Relaxed structures from a DFT study of one N2 molecule on free-standing pristine hexagonal bilayer SiO2

They can include metastable forms, forms that only their symmetry keeps from distorting, and reference structures, such as a clean host or a free molecule. Many lattices were held, and may come from another functional. Learned potentials proposed many of the starting structures, and made any amorphous part.

A sheet (2 N, 56 O and 28 Si atoms), relaxed in r2SCAN+rVV10:
86
Lattice="13.1536 4.5565 0 -10.5229 9.1131 0 0 0 18" pbc="T T F"
O 1.293 2.246 5.504
O -1.338 2.313 5.507
O 3.924 2.313 5.506
O -5.226 4.557 5.506
O 0.035 4.557 5.506
O 5.297 4.558 5.506
O 10.558 4.558 5.508
O -6.598 6.803 5.505
O -1.337 6.802 5.506
O 3.924 6.803 5.506
O 9.185 6.803 5.506
O -3.968 6.869 5.506
O 1.293 6.869 5.506
O 6.554 6.869 5.506
O -7.857 9.114 5.506
O -2.595 9.114 5.506
O 2.666 9.114 5.506
O -3.968 11.359 5.506
O -1.338 11.425 5.506
O 1.293 11.36 5.505
O 3.924 11.426 5.505
Si 2.627 1.52 6.04
Si -0.003 3.038 6.041
Si 5.259 3.039 6.041
Si -5.264 6.076 6.041
Si -0.003 6.076 6.041
Si 5.258 6.076 6.041
Si 10.519 6.077 6.043
Si -7.895 7.595 6.04
Si -2.633 7.595 6.041
Si 2.628 7.596 6.041
Si 7.889 7.595 6.042
Si -2.634 10.633 6.042
Si 2.628 10.634 6.04
Si -0.003 12.151 6.042
O 2.627 1.522 7.653
O 0 3.038 7.654
O 5.259 3.038 7.654
O -5.264 6.076 7.654
O -0.002 6.076 7.654
O 5.258 6.076 7.654
O 10.519 6.078 7.655
O -7.895 7.594 7.653
O -2.633 7.594 7.654
O 2.628 7.596 7.654
O 7.889 7.595 7.654
O -2.634 10.632 7.654
O 2.628 10.634 7.653
O -0.001 12.149 7.654
Si 2.627 1.521 9.265
Si -0.004 3.038 9.267
Si 5.258 3.039 9.267
Si -5.265 6.076 9.266
Si -0.002 6.076 9.267
Si 5.258 6.076 9.267
Si 10.518 6.077 9.268
Si -7.894 7.595 9.265
Si -2.634 7.594 9.266
Si 2.628 7.597 9.266
Si 7.888 7.595 9.267
Si -2.634 10.632 9.267
Si 2.627 10.634 9.265
Si -0.004 12.152 9.267
O -1.302 2.249 9.8
O 3.962 2.246 9.802
O 1.329 2.309 9.804
O 6.593 2.313 9.802
O -0.039 4.557 9.802
O 5.218 4.558 9.802
O 10.472 4.558 9.798
O -3.929 6.799 9.802
O 1.332 6.803 9.802
O 6.593 6.801 9.802
O -6.56 6.87 9.801
O -1.299 6.869 9.802
O 3.962 6.871 9.802
O 9.223 6.872 9.803
O -7.934 9.114 9.799
O -2.675 9.113 9.802
O 2.588 9.116 9.801
O 7.847 9.114 9.802
O -1.298 11.355 9.802
O 1.333 11.429 9.803
O 3.962 11.36 9.802
N 13.013 4.556 12.016
N -9.738 8.765 12.496

A sheet (2 N, 56 O and 28 Si atoms), relaxed in r2SCAN+rVV10:
86
Lattice="13.1536 4.5565 0 -10.5229 9.1131 0 0 0 18" pbc="T T F"
O 1.282 2.224 5.384
O -1.349 2.334 5.384
O 3.913 2.334 5.385
O -5.199 4.557 5.385
O 0.062 4.557 5.385
O 5.323 4.557 5.385
O 10.585 4.557 5.383
O -6.61 6.78 5.385
O -1.349 6.78 5.385
O 3.912 6.78 5.385
O 9.174 6.78 5.384
O -3.98 6.891 5.385
O 1.281 6.891 5.385
O 6.543 6.891 5.385
O -7.83 9.114 5.384
O -2.569 9.114 5.385
O 2.693 9.114 5.385
O -3.98 11.337 5.385
O 1.282 11.336 5.383
O -1.349 11.447 5.385
O 3.913 11.447 5.384
Si 2.629 1.519 5.919
Si -0.002 3.038 5.918
Si 5.26 3.038 5.919
Si -5.263 6.076 5.919
Si -0.002 6.076 5.919
Si 5.259 6.076 5.919
Si 10.521 6.076 5.918
Si -7.894 7.595 5.919
Si -2.633 7.595 5.919
Si 2.629 7.595 5.919
Si 7.89 7.595 5.918
Si -2.633 10.633 5.919
Si 2.629 10.633 5.918
Si -0.001 12.151 5.918
O 2.629 1.519 7.531
O -0.001 3.037 7.531
O 5.261 3.038 7.532
O -5.262 6.075 7.531
O -0.001 6.076 7.532
O 5.26 6.076 7.532
O 10.522 6.075 7.53
O -7.894 7.594 7.531
O -2.631 7.595 7.532
O 2.63 7.595 7.532
O 7.892 7.594 7.531
O -2.631 10.632 7.532
O 2.63 10.633 7.531
O 0 12.151 7.531
Si 2.63 1.519 9.144
Si 0 3.038 9.144
Si 5.261 3.038 9.145
Si -5.262 6.075 9.144
Si -0.001 6.076 9.145
Si 5.261 6.076 9.144
Si 10.522 6.075 9.143
Si -7.892 7.594 9.144
Si -2.631 7.595 9.145
Si 2.63 7.594 9.144
Si 7.892 7.594 9.144
Si -2.631 10.632 9.144
Si 2.631 10.632 9.143
Si 0 12.15 9.143
O -1.313 2.273 9.679
O 1.322 2.291 9.68
O 3.95 2.271 9.68
O 6.581 2.288 9.68
O -0.011 4.557 9.68
O 5.251 4.557 9.68
O 10.512 4.556 9.679
O -6.573 6.842 9.68
O -3.942 6.826 9.68
O -1.311 6.844 9.681
O 1.32 6.826 9.68
O 3.95 6.844 9.68
O 6.581 6.827 9.68
O 9.211 6.842 9.679
O -7.896 9.113 9.679
O -2.641 9.114 9.68
O 2.62 9.113 9.68
O 7.884 9.113 9.68
O -1.311 11.383 9.679
O 1.318 11.397 9.68
O 3.953 11.38 9.68
N 13.127 4.557 11.55
N 12.866 4.526 12.617

A sheet (2 N, 56 O and 28 Si atoms), relaxed in r2SCAN+rVV10:
86
Lattice="13.1536 4.5565 0 -10.5229 9.1131 0 0 0 18" pbc="T T F"
O 3.944 2.292 6.84
O 0.006 4.561 6.839
O -6.575 6.828 6.839
O 3.938 6.819 6.85
O 9.196 6.827 6.84
O 2.644 9.108 6.84
O -1.322 11.394 6.839
O -1.325 2.29 6.863
O 1.313 2.28 6.861
O -5.252 4.558 6.854
O 5.279 4.557 6.851
O 10.523 4.555 6.861
O -3.948 6.84 6.851
O -1.319 6.83 6.851
O 1.31 6.844 6.853
O 6.568 6.849 6.85
O -7.878 9.116 6.862
O -2.625 9.112 6.851
O -3.951 11.382 6.853
O 1.31 11.378 6.862
O 3.948 11.393 6.86
Si 2.638 1.527 7.387
Si -0.002 3.048 7.387
Si 5.263 3.039 7.386
Si -5.26 6.076 7.387
Si -0.001 6.076 7.387
Si 5.262 6.076 7.387
Si 10.512 6.078 7.387
Si -7.883 7.592 7.387
Si -2.63 7.594 7.388
Si 2.632 7.593 7.386
Si 7.89 7.595 7.387
Si -2.631 10.63 7.387
Si 2.634 10.622 7.387
Si -0.007 12.144 7.387
N 0 0 8.445
O 2.656 1.538 9
O 5.257 3.037 9
O -0.002 3.07 9
O -5.265 6.08 9
O -0.002 6.071 9
O 5.261 6.076 8.999
O 10.493 6.088 9
O -7.864 7.581 9
O -2.63 7.594 9
O 2.633 7.599 8.999
O 7.895 7.591 9
O -2.625 10.633 9
O 2.634 10.601 9
O -0.026 12.133 9
N -0.004 0.005 9.544
Si 2.638 1.527 10.613
Si -0.003 3.048 10.614
Si 5.263 3.04 10.613
Si -5.26 6.076 10.613
Si -0.001 6.077 10.613
Si 5.262 6.076 10.611
Si 10.513 6.078 10.613
Si -7.882 7.592 10.613
Si -2.63 7.594 10.612
Si 2.632 7.593 10.613
Si 7.89 7.595 10.613
Si -2.631 10.631 10.613
Si 2.634 10.622 10.613
Si -0.007 12.144 10.613
O -1.321 2.283 11.138
O 1.317 2.287 11.139
O 6.578 2.28 11.146
O -5.263 4.557 11.146
O 5.268 4.558 11.148
O 10.515 4.554 11.139
O -3.941 6.829 11.148
O -1.312 6.842 11.148
O 1.316 6.835 11.145
O 3.944 6.829 11.148
O 6.573 6.84 11.148
O -7.885 9.116 11.138
O -2.638 9.112 11.148
O 1.314 11.385 11.138
O 3.952 11.386 11.139
O 3.949 2.284 11.161
O -0.005 4.562 11.161
O -6.57 6.837 11.161
O 9.201 6.835 11.161
O 2.635 9.108 11.16
O -1.317 11.384 11.161

A sheet (2 N, 56 O and 28 Si atoms), relaxed in r2SCAN+rVV10:
86
Lattice="13.1536 4.5565 0 -10.5229 9.1131 0 0 0 18" pbc="T T F"
N 13.147 4.554 5.383
N 2.631 13.661 6.482
O -1.318 2.282 8.319
O 1.317 2.281 8.32
O 3.946 2.279 8.32
O 6.576 2.278 8.32
O -5.261 4.557 8.32
O 0 4.557 8.32
O 5.262 4.557 8.32
O 10.519 4.556 8.32
O -6.576 6.835 8.32
O -3.946 6.834 8.321
O -1.315 6.835 8.32
O 1.315 6.834 8.32
O 3.946 6.834 8.32
O 6.577 6.835 8.32
O 9.207 6.834 8.32
O -7.888 9.113 8.32
O -2.631 9.113 8.32
O 2.631 9.113 8.32
O -1.316 11.391 8.32
O 1.313 11.387 8.32
O 3.948 11.387 8.32
Si 2.631 1.519 8.856
Si 0 3.038 8.856
Si 5.261 3.038 8.856
Si -5.261 6.075 8.856
Si 0 6.075 8.856
Si 5.262 6.075 8.856
Si 10.523 6.075 8.856
Si -7.892 7.594 8.856
Si -2.631 7.594 8.856
Si 2.631 7.594 8.856
Si 7.892 7.594 8.856
Si -2.631 10.632 8.856
Si 2.631 10.632 8.856
Si 0 12.151 8.856
O 2.631 1.519 10.469
O 0 3.037 10.469
O 5.262 3.038 10.469
O -5.261 6.075 10.469
O 0 6.076 10.469
O 5.262 6.076 10.469
O 10.524 6.075 10.469
O -7.892 7.595 10.469
O -2.63 7.595 10.469
O 2.631 7.594 10.469
O 7.892 7.595 10.469
O -2.631 10.632 10.469
O 2.631 10.633 10.468
O 0.001 12.151 10.469
Si 2.631 1.52 12.081
Si 0 3.039 12.081
Si 5.262 3.039 12.082
Si -5.261 6.077 12.082
Si 0 6.077 12.082
Si 5.262 6.077 12.082
Si 10.524 6.076 12.081
Si -7.892 7.596 12.081
Si -2.63 7.596 12.082
Si 2.631 7.595 12.081
Si 7.893 7.596 12.082
Si -2.63 10.633 12.082
Si 2.631 10.633 12.081
Si 0 12.152 12.081
O -1.289 2.235 12.616
O 3.972 2.235 12.616
O 1.342 2.324 12.616
O 6.603 2.325 12.616
O -0.051 4.558 12.616
O 5.21 4.558 12.616
O 10.471 4.558 12.616
O -3.92 6.792 12.617
O 1.341 6.792 12.616
O 6.603 6.792 12.617
O -6.551 6.881 12.616
O -1.289 6.881 12.617
O 3.972 6.881 12.616
O 9.234 6.881 12.616
O -7.943 9.114 12.616
O -2.682 9.115 12.617
O 2.579 9.114 12.616
O 7.841 9.115 12.617
O -1.289 11.348 12.616
O 3.972 11.348 12.616
O 1.342 11.437 12.616
